Relaxed structures: Im-3m Nb(110) on P63/mmc SrAgP(10-10)

9 cells of Nb(110) on 2 of SrAgP(10-10), with [1-12] along [0001]; the film is strained by +2.7% and +2.3% in the plane and −3.7% along its normal. The learned potential PET-MAD placed the film on the substrate, for up to three pairs of terminations. DFT then relaxed up to 6 Å on each side of the interface, with the rest of the substrate held and the rest of the film rigid, and the same atoms of each slab alone.

The interface (Ag24Nb45P24Sr24), relaxed in r2SCAN+rVV10:
117
Lattice="0 8.2512 0 -8.7879 0 0 0 0 48" pbc="T T F"
Ag -6.59 6.186 7.174
Ag -2.196 6.186 7.174
P -8.787 6.184 8.156
P -4.393 6.184 8.156
Sr -6.587 0.007 9.486
Sr -2.193 0.007 9.486
Sr -6.59 4.12 9.484
Sr -2.197 4.12 9.484
P -4.394 2.064 10.585
P 0 2.064 10.585
Ag -4.396 6.186 10.687
Ag -0.002 6.186 10.687
Ag -6.589 2.063 11.948
Ag -2.195 2.063 11.948
P -6.593 6.192 11.949
P -2.199 6.192 11.949
Sr -4.394 0 13.213
Sr 0 0 13.213
Sr -4.394 4.126 13.213
Sr 0 4.126 13.213
P -6.591 2.063 14.482
P -2.197 2.063 14.482
Ag -6.591 6.188 14.482
Ag -2.197 6.188 14.482
Ag -4.394 2.063 15.75
Ag 0 2.063 15.75
P -4.394 6.188 15.75
P 0 6.188 15.75
Sr -6.591 0 17.018
Sr -2.197 0 17.018
Sr -6.591 4.126 17.018
Sr -2.197 4.126 17.018
P -4.394 2.063 18.287
P 0 2.063 18.287
Ag -4.394 6.188 18.287
Ag 0 6.188 18.287
Ag -6.591 2.063 19.555
Ag -2.197 2.063 19.555
P -6.591 6.188 19.555
P -2.197 6.188 19.555
Sr -4.394 0 20.824
Sr 0 0 20.824
Sr -4.394 4.126 20.824
Sr 0 4.126 20.824
P -6.591 2.063 22.092
P -2.197 2.063 22.092
Ag -6.591 6.188 22.092
Ag -2.197 6.188 22.092
Ag -4.394 2.063 23.361
Ag 0 2.063 23.361
P -4.394 6.188 23.361
P 0 6.188 23.361
Sr -6.591 0 24.629
Sr -2.197 0 24.629
Sr -6.591 4.126 24.629
Sr -2.197 4.126 24.629
Ag -0.008 6.12 25.808
P -0.02 2.076 25.943
Ag -4.334 6.161 25.852
P -4.344 2.07 25.992
P -6.541 6.145 27.023
Ag -6.612 2.161 27.202
P -2.163 6.159 27.162
Ag -2.095 2.16 27.416
Sr -8.681 8.05 28.181
Sr -4.293 8.12 28.374
Sr -4.356 4.296 28.515
Sr -8.606 4.567 28.551
Ag -6.133 1.981 29.874
Ag -0.086 2.038 29.958
P -2.7 2.061 30.105
P -6.643 7.531 30.364
Nb -4.67 0.554 31.907
Nb -3.868 3.387 31.93
Nb -1.821 0.565 31.972
Nb -1.017 3.552 32.011
Nb -5.648 6.041 32.007
Nb -2.774 6.095 32.002
Nb -8.609 6.226 31.952
Nb -7.702 0.67 32.118
Nb -6.842 3.465 32.09
Nb -8.695 2.045 34.233
Nb -5.716 2.007 34.196
Nb -2.81 2.01 34.178
Nb -4.747 4.747 34.234
Nb -7.712 4.793 34.226
Nb -1.845 4.775 34.223
Nb -6.69 7.5 34.247
Nb -3.783 7.508 34.189
Nb -0.862 7.508 34.222
Nb -7.682 0.642 36.426
Nb -4.752 0.642 36.426
Nb -1.823 0.642 36.426
Nb -6.705 3.392 36.426
Nb -3.776 3.392 36.426
Nb -0.847 3.392 36.426
Nb -8.658 6.143 36.426
Nb -5.729 6.143 36.426
Nb -2.8 6.143 36.426
Nb -8.655 2.018 38.702
Nb -5.726 2.018 38.702
Nb -2.797 2.018 38.702
Nb -7.679 4.769 38.702
Nb -4.749 4.769 38.702
Nb -1.82 4.769 38.702
Nb -6.702 7.519 38.702
Nb -3.773 7.519 38.702
Nb -0.844 7.519 38.702
Nb -7.676 0.643 40.853
Nb -4.747 0.643 40.853
Nb -1.817 0.643 40.853
Nb -6.699 3.393 40.853
Nb -3.77 3.393 40.853
Nb -0.841 3.393 40.853
Nb -8.652 6.144 40.853
Nb -5.723 6.144 40.853
Nb -2.794 6.144 40.853

The strained slab of Im-3m Nb(110) alone (Nb45), relaxed in r2SCAN+rVV10:
45
Lattice="0 8.2512 0 -8.7879 0 0 0 0 22.4" pbc="T T F"
Nb -7.604 0.581 6.806
Nb -4.675 0.581 6.806
Nb -1.746 0.581 6.806
Nb -6.628 3.331 6.806
Nb -3.699 3.331 6.806
Nb -0.769 3.331 6.806
Nb -8.581 6.081 6.806
Nb -5.652 6.081 6.806
Nb -2.722 6.081 6.806
Nb -8.581 1.956 8.975
Nb -5.652 1.956 8.975
Nb -2.722 1.956 8.975
Nb -7.604 4.707 8.975
Nb -4.675 4.707 8.975
Nb -1.746 4.707 8.975
Nb -6.628 7.457 8.975
Nb -3.699 7.457 8.975
Nb -0.769 7.457 8.975
Nb -7.605 0.581 11.198
Nb -4.675 0.581 11.198
Nb -1.746 0.581 11.198
Nb -6.628 3.332 11.198
Nb -3.699 3.332 11.198
Nb -0.769 3.332 11.198
Nb -8.581 6.082 11.198
Nb -5.652 6.082 11.198
Nb -2.722 6.082 11.198
Nb -8.578 1.958 13.474
Nb -5.649 1.958 13.474
Nb -2.72 1.958 13.474
Nb -7.602 4.708 13.474
Nb -4.672 4.708 13.474
Nb -1.743 4.708 13.474
Nb -6.625 7.459 13.474
Nb -3.696 7.459 13.474
Nb -0.767 7.459 13.474
Nb -7.599 0.583 15.625
Nb -4.67 0.583 15.625
Nb -1.74 0.583 15.625
Nb -6.622 3.333 15.625
Nb -3.693 3.333 15.625
Nb -0.764 3.333 15.625
Nb -8.575 6.084 15.625
Nb -5.646 6.084 15.625
Nb -2.717 6.084 15.625
